Relaxed structures: In0.4375Ga0.5625Sb/Al0.1875Ga0.8125Sb on In0.25Al0.75Sb(001)

Each layer is strained to the substrate's lattice, and an alloy is one quasirandom cell.

Bulk Al0.1875Ga0.8125Sb, strained in its (001) plane (Al0.1875Ga0.8125Sb), relaxed in r2SCAN+rVV10:
{"group": "Pmm2", "cell": {"a": 8.846, "b": 8.846, "c": 12.002}, "sites": [["Al", "1a", 0, 0, 0.0625], ["Al", "1a", 0, 0, 0.5624], ["Al", "1b", 0, 0.5, 0.5624], ["Ga", "1b", 0, 0.5, 0.0625], ["Ga", "1c", 0.5, 0, 0.0625], ["Ga", "1c", 0.5, 0, 0.5625], ["Ga", "1d", 0.5, 0.5, 0.0625], ["Ga", "1d", 0.5, 0.5, 0.5625], ["Ga", "4i", 0.2507, 0.2502, 0.3122], ["Ga", "4i", 0.2508, 0.2503, 0.8128], ["Sb", "2e", 0.2511, 0, 0.688], ["Sb", "2e", 0.2513, 0, 0.1877], ["Sb", "2f", 0.2503, 0.5, 0.1872], ["Sb", "2f", 0.2513, 0.5, 0.6878], ["Sb", "2g", 0, 0.25, 0.4365], ["Sb", "2g", 0, 0.2511, 0.937], ["Sb", "2h", 0.5, 0.2501, 0.9381], ["Sb", "2h", 0.5, 0.2502, 0.4377]]}

A superlattice of the two layers (4 Al, 34 Ga, 10 In and 48 Sb atoms), relaxed in r2SCAN:
96
Lattice="8.8459 0 0 0 8.8459 0 0 0 36.9838" pbc="T T T"
Ga 4.443 4.44 0.815
In 8.823 4.438 0.846
Ga 4.444 8.827 0.859
In 8.823 8.829 0.853
Sb 2.318 4.501 2.381
Sb 2.299 8.759 2.418
Sb 6.545 0.002 2.494
Sb 6.523 4.421 2.455
In 2.254 2.223 4.009
Ga 6.57 2.231 3.984
Ga 2.265 6.612 3.97
Ga 6.586 6.616 3.971
Sb 0 6.553 5.406
Sb 8.729 2.3 5.519
Sb 4.428 6.631 5.535
Sb 4.523 2.209 5.651
Ga 4.452 4.456 7.076
Ga 8.803 4.463 7.057
Ga 4.461 8.808 7.079
In 8.807 8.814 7.08
Sb 2.215 4.426 8.513
Sb 2.317 0.002 8.603
Sb 6.615 4.522 8.625
Sb 6.526 8.745 8.717
In 2.283 2.241 10.271
In 6.576 2.236 10.274
In 2.267 6.61 10.268
Ga 6.566 6.609 10.265
Sb 8.737 6.631 11.751
Sb 0.007 2.212 11.873
Sb 4.523 6.613 11.966
Sb 4.43 2.227 12.084
Ga 4.462 4.458 13.543
In 8.807 4.465 13.505
Ga 4.463 8.807 13.522
In 8.808 8.802 13.499
Sb 2.297 8.728 15.049
Sb 2.295 4.535 15.055
Sb 6.55 4.427 15.177
Sb 6.55 8.841 15.172
In 2.238 2.209 16.616
Ga 6.593 2.213 16.671
Ga 2.249 6.63 16.662
Ga 6.603 6.632 16.679
Sb 0.005 6.632 18.141
Sb 8.763 2.218 18.203
Sb 4.423 6.635 18.214
Sb 4.492 2.21 18.276
Ga 4.437 4.439 19.729
Ga 8.833 4.44 19.685
Ga 4.438 8.83 19.731
Al 8.835 8.833 19.685
Sb 2.213 0.001 21.198
Sb 2.205 4.424 21.193
Sb 6.643 4.443 21.222
Sb 6.637 8.828 21.227
Ga 2.214 2.214 22.7
Ga 6.636 2.214 22.703
Ga 2.214 6.634 22.702
Ga 6.636 6.634 22.735
Sb 0.003 2.212 24.203
Sb 4.424 2.215 24.208
Sb 0.009 6.635 24.214
Sb 4.418 6.633 24.219
Al 0.004 0.003 25.717
Ga 4.421 0.003 25.718
Al 0.004 4.421 25.715
Ga 4.421 4.422 25.717
Sb 2.219 0.002 27.227
Sb 6.629 0.001 27.224
Sb 2.221 4.422 27.222
Sb 6.627 4.423 27.218
Ga 2.218 2.216 28.723
Ga 6.632 2.216 28.723
Ga 2.218 6.631 28.724
Ga 6.631 6.631 28.724
Sb 0.004 2.221 30.226
Sb 4.423 2.213 30.216
Sb 0.003 6.626 30.23
Sb 4.424 6.634 30.222
Al 0.004 0.003 31.74
Ga 4.423 0.004 31.708
Ga 0.004 4.421 31.744
Ga 4.423 4.42 31.71
Sb 2.244 0.003 33.233
Sb 6.607 0.009 33.22
Sb 2.238 4.421 33.234
Sb 6.613 4.415 33.221
Ga 2.256 2.21 34.743
Ga 6.595 2.21 34.738
Ga 2.256 6.637 34.733
Ga 6.596 6.637 34.698
Sb 8.831 6.636 36.12
Sb 0.001 2.209 36.155
Sb 4.427 2.204 36.32
Sb 4.447 6.642 36.284
